Relaxed structures: Fm-3m VN(100) on P-3m1 MgAl2C2(10-11)

10 cells of VN(100) on 4 of MgAl2C2(10-11), with [01-3] along [1-210]; the film is strained by +3.9% and −0.4% in the plane and −0.7% along its normal. The learned potential PET-MAD placed the film on the substrate, for up to three pairs of terminations. DFT then relaxed up to 6 Å on each side of the interface, with the rest of the substrate held and the rest of the film rigid, and the same atoms of each slab alone.

The interface (56 Al, 56 C, 28 Mg, 60 N and 60 V atoms), relaxed in r2SCAN+rVV10:
260
Lattice="-6.7324 0 0 0 -12.9119 0 0 0 43.2" pbc="T T F"
Al -3.369 -10.642 7.052
Al -0.003 -10.642 7.052
Al -5.052 -4.186 7.052
Al -1.686 -4.186 7.052
C -5.051 -9.737 7.492
C -1.684 -9.737 7.492
C -3.368 -3.281 7.492
C -0.001 -3.281 7.492
Mg -6.73 -7.785 7.628
Mg -3.364 -7.785 7.628
Mg -5.047 -1.329 7.628
Mg -1.681 -1.329 7.628
C -3.368 -12.511 7.866
C -0.002 -12.511 7.866
C -5.051 -6.055 7.866
C -1.685 -6.055 7.866
Al -5.052 -11.737 8.575
Al -1.686 -11.737 8.575
Al -3.369 -5.281 8.575
Al -0.003 -5.281 8.575
Al -5.05 -9.259 9.452
Al -1.683 -9.259 9.452
Al -3.366 -2.803 9.452
Al 0 -2.803 9.452
C -3.366 -8.408 10.131
C 0 -8.408 10.131
C -5.049 -1.952 10.131
C -1.683 -1.952 10.131
Mg -5.051 -6.582 10.337
Mg -1.684 -6.582 10.337
Mg -3.368 -0.126 10.337
Mg -0.001 -0.126 10.337
C -5.049 -11.222 10.508
C -1.683 -11.222 10.508
C -3.366 -4.766 10.508
C 0 -4.766 10.508
Al -3.367 -10.354 11.132
Al -0.001 -10.354 11.132
Al -5.05 -3.898 11.132
Al -1.684 -3.898 11.132
Al -3.366 -7.944 12.089
Al 0 -7.944 12.089
Al -5.049 -1.488 12.089
Al -1.683 -1.488 12.089
C -5.049 -7.09 12.746
C -1.683 -7.09 12.746
C -3.366 -0.635 12.746
C 0 -0.635 12.746
Mg -5.049 -11.722 12.911
Mg -1.683 -11.722 12.911
Mg -3.366 -5.266 12.911
Mg 0 -5.266 12.911
C -3.366 -9.896 13.077
C 0 -9.896 13.077
C -5.049 -3.441 13.077
C -1.683 -3.441 13.077
Al -5.049 -9.043 13.734
Al -1.683 -9.043 13.734
Al -3.366 -2.587 13.734
Al 0 -2.587 13.734
Al -5.049 -6.627 14.69
Al -1.683 -6.627 14.69
Al -3.366 -0.171 14.69
Al 0 -0.171 14.69
C -5.049 -12.23 15.347
C -1.683 -12.23 15.347
C -3.366 -5.774 15.347
C 0 -5.774 15.347
Mg -3.366 -10.405 15.512
Mg 0 -10.405 15.512
Mg -5.049 -3.949 15.512
Mg -1.683 -3.949 15.512
C -5.049 -8.58 15.678
C -1.683 -8.58 15.678
C -3.366 -2.124 15.678
C 0 -2.124 15.678
Al -3.366 -7.727 16.335
Al 0 -7.727 16.335
Al -5.049 -1.271 16.335
Al -1.683 -1.271 16.335
Al -5.049 -11.767 17.291
Al -1.683 -11.767 17.291
Al -3.366 -5.311 17.291
Al 0 -5.311 17.291
C -3.366 -10.914 17.948
C 0 -10.914 17.948
C -5.049 -4.458 17.948
C -1.683 -4.458 17.948
Mg -5.049 -9.089 18.114
Mg -1.683 -9.089 18.114
Mg -3.366 -2.633 18.114
Mg 0 -2.633 18.114
C -3.366 -7.264 18.279
C 0 -7.264 18.279
C -5.049 -0.808 18.279
C -1.683 -0.808 18.279
Al -3.375 -12.86 18.938
Al -0.009 -12.866 18.934
Al -5.03 -6.396 18.936
Al -1.685 -6.405 18.916
Al -6.637 -10.492 19.931
Al -3.298 -10.466 19.939
Al -5.118 -4.006 19.926
Al -1.753 -4.015 19.896
C -0.089 -3.15 20.535
C -4.958 -9.579 20.619
C -1.576 -9.602 20.588
Mg -6.557 -7.818 20.599
C -3.46 -3.14 20.59
Mg -3.231 -7.751 20.718
Mg -1.905 -1.356 20.73
Mg -5.237 -1.32 20.706
C -1.77 -5.942 20.82
C -6.631 -12.381 20.861
C -3.291 -12.393 20.878
C -5.092 -5.971 20.918
Al -4.95 -11.6 21.635
Al -1.574 -11.631 21.596
Al -0.117 -5.193 21.56
Al -3.393 -5.065 21.598
Al -1.372 -9.063 22.471
Al -0.29 -2.711 22.456
Al -4.771 -9.163 22.608
Al -3.717 -2.627 22.572
C -1.998 -1.843 23.188
C -3.038 -8.242 23.282
Mg -4.748 -6.622 23.28
C -5.429 -1.878 23.274
C -6.465 -8.444 23.402
C -0.388 -4.674 23.436
C -4.602 -10.984 23.538
C -3.705 -4.524 23.526
Mg -3.374 -0.003 23.508
C -1.406 -11.298 23.554
Mg -0.347 -0.4 23.632
Mg -1.298 -6.745 23.736
Al -1.985 -3.704 24.035
Al -6.423 -10.481 24.065
Al -2.883 -10.105 24.086
Al -5.447 -3.88 24.068
N -3.428 -12.549 25.803
N -6.265 -10.896 25.934
N -2.3 -9.796 25.917
N -5.803 -4.484 25.934
N -1.825 -3.353 25.913
N -0.53 -0.669 25.856
V -1.567 -11.777 25.993
N -4.832 -8.426 25.984
V -3.113 -7.841 26.05
N -0.655 -7.013 25.96
N -3.345 -5.969 26.023
V -4.267 -10.778 26.051
V -6.635 -8.768 26.072
N -4.466 -2.142 26.095
V -2.453 -1.402 26.059
V -5.318 -0.382 26.146
V -0.923 -5.142 26.168
V -3.726 -4.111 26.179
V -6.446 -2.512 26.19
V -5.373 -6.461 26.279
V -2.212 -9.962 27.834
V -3.251 -12.374 27.872
V -6.025 -10.868 27.871
V -2.18 -3.412 27.913
V -0.779 -0.656 27.907
N -1.311 -11.689 28.004
N -0.162 -9.102 28.037
N -2.729 -7.892 27.993
V -6.132 -4.57 27.953
V -4.854 -2.027 28.026
N -2.701 -1.414 28.045
N -5.405 -0.045 28.039
N -4.078 -10.492 28.054
V -4.87 -8.578 28.086
V -0.812 -7.215 28.084
N -5.382 -6.544 28.117
V -3.364 -5.891 28.064
N -1.371 -5.262 28.086
N -4.122 -3.974 28.127
N -0.087 -2.639 28.081
N -3.29 -12.415 30.015
N -6.162 -11.028 30.024
N -2.151 -9.797 30.012
N -6.075 -4.583 30.045
N -2.086 -3.316 30.037
N -0.658 -0.677 30.035
V -5.255 -12.896 30.098
V -1.349 -11.563 30.131
V -4.227 -10.638 30.137
V -0.215 -9.108 30.131
N -4.768 -8.509 30.092
V -2.539 -7.913 30.09
N -0.655 -7.123 30.083
V -5.213 -6.426 30.087
N -3.234 -5.956 30.088
V -4.128 -4.167 30.14
V -0.09 -2.644 30.132
N -4.764 -2.034 30.119
V -2.49 -1.44 30.131
V -1.244 -5.049 30.161
V -3.421 -12.36 32.084
N -1.401 -11.715 32.084
V -6.114 -11.069 32.084
N -4.094 -10.424 32.084
V -2.074 -9.778 32.084
N -0.054 -9.132 32.084
V -4.767 -8.487 32.084
N -2.747 -7.841 32.084
V -0.728 -7.196 32.084
N -5.44 -6.55 32.084
V -3.421 -5.904 32.084
N -1.401 -5.259 32.084
V -6.114 -4.613 32.084
N -4.094 -3.968 32.084
V -2.074 -3.322 32.084
N -0.054 -2.676 32.084
V -4.767 -2.031 32.084
N -2.747 -1.385 32.084
V -0.728 -0.74 32.084
N -5.44 -0.094 32.084
N -3.4 -12.356 34.107
N -6.093 -11.065 34.107
N -2.053 -9.774 34.107
N -4.746 -8.482 34.107
N -0.707 -7.191 34.107
N -3.4 -5.9 34.107
N -6.093 -4.609 34.107
N -2.053 -3.318 34.107
N -4.746 -2.026 34.107
N -0.707 -0.735 34.107
V -1.378 -11.708 34.192
V -4.071 -10.417 34.192
V -0.032 -9.126 34.192
V -2.725 -7.835 34.192
V -5.418 -6.544 34.192
V -1.378 -5.252 34.192
V -4.071 -3.961 34.192
V -0.032 -2.67 34.192
V -2.725 -1.379 34.192
V -5.418 -0.088 34.192
V -3.425 -12.36 35.993
V -6.118 -11.069 35.993
V -2.078 -9.777 35.993
V -4.771 -8.486 35.993
V -0.732 -7.195 35.993
V -3.425 -5.904 35.993
V -6.118 -4.613 35.993
V -2.078 -3.322 35.993
V -4.771 -2.03 35.993
V -0.732 -0.739 35.993
N -1.396 -11.714 36.222
N -4.089 -10.422 36.222
N -0.05 -9.131 36.222
N -2.743 -7.84 36.222
N -5.436 -6.549 36.222
N -1.396 -5.258 36.222
N -4.089 -3.967 36.222
N -0.05 -2.675 36.222
N -2.743 -1.384 36.222
N -5.436 -0.093 36.222

The strained slab of Fm-3m VN(100) alone (60 N and 60 V atoms), relaxed in r2SCAN+rVV10:
120
Lattice="-6.7324 0 0 0 -12.9119 0 0 0 24" pbc="T T F"
N -3.458 -12.38 6.84
N -6.187 -11.041 6.794
N -3.511 -5.875 6.813
N -6.24 -4.553 6.825
N -0.685 -0.7 6.802
N -2.149 -9.771 6.929
N -4.787 -8.461 6.892
N -0.757 -7.145 6.923
N -2.162 -3.285 6.851
N -4.834 -2.007 6.998
V -5.412 -12.871 7.103
V -1.536 -11.802 7.064
V -4.204 -10.467 7.128
V -6.611 -9.142 7.075
V -2.865 -7.877 7.107
V -5.431 -6.346 7.113
V -1.631 -5.226 7.061
V -4.301 -3.959 7.132
V -0.124 -2.641 7.097
V -2.593 -1.354 7.121
N -1.405 -11.629 8.945
V -6.06 -10.925 8.86
V -2.01 -9.634 8.905
V -0.944 -7.152 8.898
V -3.272 -5.908 8.877
V -6.007 -4.495 8.892
V -1.998 -3.222 8.902
V -0.896 -0.695 8.875
V -3.401 -12.359 8.951
N -4.037 -10.413 9.025
N -0.122 -9.03 8.997
V -4.907 -8.593 9.03
N -2.885 -7.839 9.026
N -5.466 -6.511 8.97
N -1.365 -5.165 8.956
N -4.004 -3.978 9.028
N -0.097 -2.6 9.02
V -4.901 -2.161 9.021
N -2.85 -1.375 9.03
N -5.484 -0.04 8.97
N -3.369 -12.386 11.008
N -6.212 -10.965 10.961
V -4.277 -10.585 11.05
N -2.194 -9.804 10.992
N -4.837 -8.461 11.045
N -0.714 -7.089 10.983
N -3.374 -5.93 10.979
N -6.23 -4.526 10.974
N -2.2 -3.34 10.991
N -4.833 -2.002 11.047
N -0.711 -0.626 10.972
V -5.354 -12.838 11.063
V -1.35 -11.595 11.082
V -0.287 -9.039 11.098
V -2.593 -7.889 11.078
V -5.33 -6.363 11.061
V -1.423 -5.165 11.084
V -4.268 -4.109 11.058
V -0.287 -2.584 11.095
V -2.567 -1.422 11.09
V -3.482 -12.336 13.028
N -1.462 -11.691 13.028
V -6.175 -11.045 13.028
N -4.155 -10.4 13.028
V -2.135 -9.754 13.028
N -0.116 -9.108 13.028
V -4.829 -8.463 13.028
N -2.809 -7.817 13.028
V -0.789 -7.172 13.028
N -5.502 -6.526 13.028
V -3.482 -5.88 13.028
N -1.462 -5.235 13.028
V -6.175 -4.589 13.028
N -4.155 -3.944 13.028
V -2.135 -3.298 13.028
N -0.116 -2.652 13.028
V -4.829 -2.007 13.028
N -2.809 -1.361 13.028
V -0.789 -0.716 13.028
N -5.502 -0.07 13.028
N -3.461 -12.332 15.051
V -1.44 -11.684 15.137
N -6.154 -11.041 15.051
V -4.133 -10.393 15.137
N -2.115 -9.75 15.051
V -0.093 -9.102 15.137
N -4.808 -8.458 15.051
V -2.786 -7.811 15.137
N -0.768 -7.167 15.051
V -5.479 -6.52 15.137
N -3.461 -5.876 15.051
V -1.44 -5.228 15.137
N -6.154 -4.585 15.051
V -4.133 -3.937 15.137
N -2.115 -3.294 15.051
V -0.093 -2.646 15.137
N -4.808 -2.002 15.051
V -2.786 -1.355 15.137
N -0.768 -0.711 15.051
V -5.479 -0.064 15.137
V -3.486 -12.336 16.937
V -6.179 -11.045 16.937
V -2.14 -9.754 16.937
V -4.833 -8.462 16.937
V -0.793 -7.171 16.937
V -3.486 -5.88 16.937
V -6.179 -4.589 16.937
V -2.14 -3.298 16.937
V -4.833 -2.006 16.937
V -0.793 -0.715 16.937
N -1.458 -11.69 17.166
N -4.151 -10.398 17.166
N -0.111 -9.107 17.166
N -2.804 -7.816 17.166
N -5.497 -6.525 17.166
N -1.458 -5.234 17.166
N -4.151 -3.942 17.166
N -0.111 -2.651 17.166
N -2.804 -1.36 17.166
N -5.497 -0.069 17.166
